Relaxed structures: Ca3MgMo4O16

In Ca3MgMo4O16, every Mo atom was replaced by Te or W. Each began in the structure of Ca3MgMo4O16, and the atoms and the lattice relaxed within its symmetry.

Ca3MgTe4O16 (C2), relaxed in PBEsol (VASP):
{"group": "C2", "cell": {"a": 10.142, "b": 11.524, "c": 6.982, "beta": 131.86}, "sites": [["Ca", "2b", 0, 0.4623, 0.5], ["Ca", "4c", 0.2427, 0.7865, 0.9847], ["Mg", "2b", 0, 0.9574, 0.5], ["O", "4c", 0.0019, 0.1778, 0.8049], ["O", "4c", 0.0025, 0.6672, 0.8033], ["O", "4c", 0.0489, 0.9463, 0.8452], ["O", "4c", 0.0581, 0.4354, 0.8676], ["O", "4c", 0.1798, 0.8137, 0.6123], ["O", "4c", 0.198, 0.3097, 0.645], ["O", "4c", 0.2393, 0.0717, 0.687], ["O", "4c", 0.2456, 0.5827, 0.7048], ["Te", "2a", 0, 0.0472, 0], ["Te", "2a", 0, 0.5404, 0], ["Te", "4c", 0.2497, 0.2054, 0.5025]]}

Ca3MgW4O16 (C2), relaxed in PBEsol (VASP):
{"group": "C2", "cell": {"a": 10.05, "b": 11.619, "c": 6.998, "beta": 133.29}, "sites": [["Ca", "2b", 0, 0.4728, 0.5], ["Ca", "4c", 0.2394, 0.776, 0.9737], ["Mg", "2b", 0, 0.9705, 0.5], ["O", "4c", 0.0029, 0.1783, 0.2041], ["O", "4c", 0.0035, 0.6643, 0.2044], ["O", "4c", 0.0453, 0.9468, 0.8434], ["O", "4c", 0.0602, 0.4331, 0.8736], ["O", "4c", 0.18, 0.8166, 0.6019], ["O", "4c", 0.2001, 0.3101, 0.6504], ["O", "4c", 0.2417, 0.0692, 0.6934], ["O", "4c", 0.2488, 0.0845, 0.2836], ["W", "2a", 0, 0.0398, 0], ["W", "2a", 0, 0.5326, 0], ["W", "4c", 0.2486, 0.2132, 0.5056]]}
